Relaxed point defects in SrBi4Te7 (P-3m1)

Each is one defect in a periodic cell, named by the atoms that it adds and removes. Nearby atoms may have rearranged, and its site needn't be the most stable one. Unless it was free, the lattice is the bulk crystal's, which may come from another functional.

Bi in place of one Sr atom (Bi65Sr15Te112, charge +1), relaxed in r2SCAN+rVV10:
192
Lattice="17.778 0 0 8.889 15.3962 0 0 0 24.8262" pbc="T T T"
Bi 0 0 0
Sr 4.439 -0.001 -0.002
Sr 2.219 3.845 -0.002
Sr 15.556 3.845 -0.001
Sr 13.331 7.696 -0.002
Sr 17.777 7.699 0.003
Sr 11.108 11.549 -0.001
Sr 15.557 11.545 0.002
Sr 19.998 11.546 0.002
Te 2.147 1.236 1.97
Te 15.618 1.237 1.972
Te 6.659 1.275 2.036
Te 11.11 1.275 2.036
Te 4.438 5.124 2.036
Te 8.884 5.125 2.038
Te 13.33 5.124 2.037
Te 17.773 5.124 2.042
Te 6.663 8.979 2.037
Te 11.105 8.977 2.037
Te 15.55 8.974 2.045
Te 19.996 8.975 2.045
Te 13.328 12.824 2.041
Te 17.773 12.824 2.045
Te 22.219 12.825 2.041
Te 8.882 12.903 1.972
Bi 8.886 2.543 4.056
Bi 4.445 2.563 4.079
Bi 13.325 2.563 4.08
Bi 17.773 2.561 4.088
Bi 6.65 6.417 4.056
Bi 11.118 6.415 4.058
Bi 15.556 6.415 4.079
Bi 19.992 6.416 4.079
Bi 8.885 10.253 4.08
Bi 13.338 10.258 4.079
Bi 17.774 10.258 4.087
Bi 22.21 10.259 4.079
Bi 11.108 14.105 4.086
Bi 15.555 14.099 4.079
Bi 19.993 14.099 4.08
Bi 24.437 14.105 4.087
Te 6.652 3.836 5.732
Te 11.115 3.832 5.737
Te 8.88 7.706 5.737
Te 2.217 3.837 5.752
Te 15.55 3.837 5.753
Te 4.44 7.691 5.756
Te 13.324 7.689 5.754
Te 17.771 7.69 5.764
Te 6.665 11.542 5.753
Te 11.101 11.544 5.753
Te 15.548 11.541 5.764
Te 19.995 11.541 5.764
Te 13.322 15.392 5.752
Te 17.771 15.39 5.755
Te 22.221 15.393 5.753
Te 26.659 15.387 5.764
Te 2.223 1.283 8.707
Te 6.667 1.282 8.707
Te 11.116 1.281 8.707
Te 15.56 1.283 8.707
Te 4.444 5.133 8.706
Te 8.891 5.133 8.697
Te 13.339 5.133 8.706
Te 17.78 5.131 8.705
Te 6.667 8.986 8.707
Te 11.115 8.986 8.706
Te 15.557 8.981 8.707
Te 20.003 8.981 8.706
Te 8.891 12.833 8.706
Te 13.333 12.832 8.705
Te 17.78 12.832 8.706
Te 22.227 12.833 8.705
Bi 4.443 2.568 10.399
Bi 8.891 2.566 10.396
Bi 13.337 2.567 10.399
Bi 17.779 2.568 10.4
Bi 6.666 6.419 10.396
Bi 11.115 6.419 10.394
Bi 15.559 6.417 10.399
Bi 19.999 6.417 10.398
Bi 8.89 10.269 10.399
Bi 13.336 10.268 10.399
Bi 17.779 10.266 10.398
Bi 22.223 10.269 10.399
Bi 11.111 14.116 10.4
Bi 15.555 14.114 10.398
Bi 20.003 14.113 10.399
Bi 24.447 14.116 10.4
Te 0 0 12.413
Te 4.446 -0.001 12.413
Te 8.889 0 12.413
Te 13.332 0 12.413
Te 2.223 3.85 12.413
Te 6.669 3.85 12.409
Te 15.555 3.849 12.413
Te 11.109 3.851 12.409
Te 4.444 7.698 12.413
Te 8.89 7.695 12.408
Te 13.333 7.698 12.413
Te 17.777 7.7 12.417
Te 6.666 11.546 12.413
Te 11.111 11.547 12.413
Te 15.557 11.545 12.417
Te 19.998 11.546 12.417
Bi 2.22 1.28 14.426
Bi 6.664 1.282 14.427
Bi 11.112 1.282 14.428
Bi 15.555 1.28 14.425
Bi 4.444 5.127 14.427
Bi 8.888 5.129 14.427
Bi 13.331 5.128 14.426
Bi 17.777 5.126 14.427
Bi 6.668 8.979 14.427
Bi 11.108 8.979 14.426
Bi 15.552 8.977 14.432
Bi 20.001 8.976 14.43
Bi 8.888 12.828 14.425
Bi 13.33 12.829 14.427
Bi 17.776 12.83 14.43
Bi 22.224 12.828 14.426
Te 4.44 2.563 16.121
Te 8.886 2.563 16.119
Te 13.333 2.564 16.121
Te 17.775 2.562 16.119
Te 6.663 6.415 16.119
Te 11.11 6.414 16.119
Te 15.552 6.41 16.12
Te 19.999 6.409 16.118
Te 8.887 10.265 16.12
Te 13.328 10.263 16.12
Te 17.776 10.262 16.129
Te 22.223 10.262 16.119
Te 11.107 14.113 16.119
Te 15.55 14.115 16.119
Te 20 14.114 16.119
Te 24.444 14.113 16.118
Te 0.002 0.004 19.058
Te 4.441 0.001 19.071
Te 8.89 0.003 19.066
Te 13.34 -0.001 19.071
Te 15.563 3.85 19.071
Te 19.998 3.849 19.071
Te 6.667 3.852 19.062
Te 11.117 3.852 19.061
Te 4.445 7.701 19.066
Te 8.892 7.704 19.061
Te 13.34 7.704 19.066
Te 17.782 7.684 19.086
Te 11.114 11.557 19.07
Te 15.547 11.561 19.087
Te 20.012 11.557 19.09
Te 24.445 11.556 19.07
Bi 2.224 1.286 20.736
Bi 6.671 1.294 20.743
Bi 11.108 1.294 20.742
Bi 15.553 1.286 20.735
Bi 4.453 5.134 20.743
Bi 8.89 5.135 20.734
Bi 13.327 5.136 20.743
Bi 17.778 5.139 20.744
Bi 6.671 8.977 20.743
Bi 11.108 8.979 20.743
Bi 8.888 12.831 20.735
Bi 13.337 12.83 20.744
Bi 22.219 12.83 20.746
Bi 15.545 8.978 20.765
Bi 20.014 8.976 20.766
Bi 17.779 12.85 20.766
Te 4.446 2.569 22.781
Te 8.891 2.569 22.775
Te 13.336 2.569 22.78
Te 6.669 6.418 22.775
Te 11.114 6.419 22.775
Te 15.559 6.416 22.786
Te 20.002 6.414 22.786
Te 8.891 10.268 22.78
Te 13.333 10.27 22.785
Te 17.781 10.268 22.785
Te 22.227 10.269 22.785
Te 15.554 14.119 22.785
Te 20.005 14.119 22.785
Te 24.515 14.156 22.85
Te 17.779 2.487 22.854
Te 11.042 14.156 22.852
Sr 8.888 -0.001 24.824
Sr 13.336 -0.001 24.823
Sr 6.668 3.849 24.819
Sr 11.108 3.849 24.818
Sr 4.444 7.697 24.823
Sr 8.888 7.694 24.818
Sr 6.667 11.549 24.823
